Relaxed structures: Li3AcBi2

In Li3AcBi2, every Bi atom was replaced by As or Sb. Each began in the structure of Li3AcBi2, and the atoms and the lattice relaxed within its symmetry.

Li3AcBi2 (P-3m1), relaxed in r2SCAN (VASP):
{"group": "P-3m1", "cell": {"a": 4.796, "c": 7.813}, "sites": [["Ac", "1b", 0, 0, 0.5], ["Bi", "2d", "1/3", "2/3", 0.7646], ["Li", "1a", 0, 0, 0], ["Li", "2d", "1/3", "2/3", 0.1363]]}

Li3AcBi2 (P-3m1), relaxed in MS0 (VASP):
{"group": "P-3m1", "cell": {"a": 4.741, "c": 7.751}, "sites": [["Ac", "1b", 0, 0, 0.5], ["Bi", "2d", "1/3", "2/3", 0.7631], ["Li", "1a", 0, 0, 0], ["Li", "2d", "1/3", "2/3", 0.1275]]}

Li3AcBi2 (P-3m1), relaxed in N12-SX (VASP):
{"group": "P-3m1", "cell": {"a": 4.751, "c": 7.742}, "sites": [["Ac", "1b", 0, 0, 0.5], ["Bi", "2d", "1/3", "2/3", 0.7682], ["Li", "1a", 0, 0, 0], ["Li", "2d", "1/3", "2/3", 0.14]]}

Li3AcAs2 (P-3m1), relaxed in PBEsol (VASP):
{"group": "P-3m1", "cell": {"a": 4.385, "c": 7.171}, "sites": [["Ac", "1b", 0, 0, 0.5], ["As", "2d", "1/3", "2/3", 0.7669], ["Li", "1a", 0, 0, 0], ["Li", "2d", "1/3", "2/3", 0.1359]]}

Li3AcAs2 (P-3m1), relaxed in r2SCAN (VASP):
{"group": "P-3m1", "cell": {"a": 4.422, "c": 7.257}, "sites": [["Ac", "1b", 0, 0, 0.5], ["As", "2d", "1/3", "2/3", 0.768], ["Li", "1a", 0, 0, 0], ["Li", "2d", "1/3", "2/3", 0.1308]]}

Li3AcAs2 (P-3m1), relaxed in MS0 (VASP):
{"group": "P-3m1", "cell": {"a": 4.39, "c": 7.207}, "sites": [["Ac", "1b", 0, 0, 0.5], ["As", "2d", "1/3", "2/3", 0.768], ["Li", "1a", 0, 0, 0], ["Li", "2d", "1/3", "2/3", 0.133]]}

Li3AcAs2 (P-3m1), relaxed in N12-SX (VASP):
{"group": "P-3m1", "cell": {"a": 4.382, "c": 7.209}, "sites": [["Ac", "1b", 0, 0, 0.5], ["As", "2d", "1/3", "2/3", 0.7705], ["Li", "1a", 0, 0, 0], ["Li", "2d", "1/3", "2/3", 0.1336]]}

Li3AcSb2 (P-3m1), relaxed in r2SCAN (VASP):
{"group": "P-3m1", "cell": {"a": 4.707, "c": 7.697}, "sites": [["Ac", "1b", 0, 0, 0.5], ["Li", "1a", 0, 0, 0], ["Li", "2d", "1/3", "2/3", 0.1366], ["Sb", "2d", "1/3", "2/3", 0.7663]]}

Li3AcSb2 (P-3m1), relaxed in MS0 (VASP):
{"group": "P-3m1", "cell": {"a": 4.666, "c": 7.635}, "sites": [["Ac", "1b", 0, 0, 0.5], ["Li", "1a", 0, 0, 0], ["Li", "2d", "1/3", "2/3", 0.136], ["Sb", "2d", "1/3", "2/3", 0.7659]]}

Li3AcSb2 (P-3m1), relaxed in N12-SX (VASP):
{"group": "P-3m1", "cell": {"a": 4.659, "c": 7.627}, "sites": [["Ac", "1b", 0, 0, 0.5], ["Li", "1a", 0, 0, 0], ["Li", "2d", "1/3", "2/3", 0.1389], ["Sb", "2d", "1/3", "2/3", 0.77]]}

Li3AcSb2 (P-3m1), relaxed in HSE06 (VASP):
{"group": "P-3m1", "cell": {"a": 4.685, "c": 7.659}, "sites": [["Ac", "1b", 0, 0, 0.5], ["Li", "1a", 0, 0, 0], ["Li", "2d", "1/3", "2/3", 0.1376], ["Sb", "2d", "1/3", "2/3", 0.7666]]}

Li3AcSb2 (P-3m1), held on the lattice of Li3AcBi2, relaxed in PBEsol (VASP):
{"group": "P-3m1", "cell": {"a": 4.749, "c": 7.689}, "sites": [["Ac", "1b", 0, 0, 0.5], ["Li", "1a", 0, 0, 0], ["Li", "2d", "1/3", "2/3", 0.1403], ["Sb", "2d", "1/3", "2/3", 0.7627]]}

Li3AcSb2 (P-3m1), held on the lattice of Li3AcBi2, relaxed in r2SCAN (VASP):
{"group": "P-3m1", "cell": {"a": 4.796, "c": 7.812}, "sites": [["Ac", "1b", 0, 0, 0.5], ["Li", "1a", 0, 0, 0], ["Li", "2d", "1/3", "2/3", 0.1353], ["Sb", "2d", "1/3", "2/3", 0.7638]]}

Li3AcSb2 (P-3m1), held on the lattice of Li3AcBi2, relaxed in N12-SX (VASP):
{"group": "P-3m1", "cell": {"a": 4.754, "c": 7.735}, "sites": [["Ac", "1b", 0, 0, 0.5], ["Li", "1a", 0, 0, 0], ["Li", "2d", "1/3", "2/3", 0.1384], ["Sb", "2d", "1/3", "2/3", 0.7672]]}

Li3AcSb2 (P-3m1), held on the lattice of Li3AcBi2, relaxed in HSE06 (VASP):
{"group": "P-3m1", "cell": {"a": 4.779, "c": 7.78}, "sites": [["Ac", "1b", 0, 0, 0.5], ["Li", "1a", 0, 0, 0], ["Li", "2d", "1/3", "2/3", 0.1366], ["Sb", "2d", "1/3", "2/3", 0.7644]]}
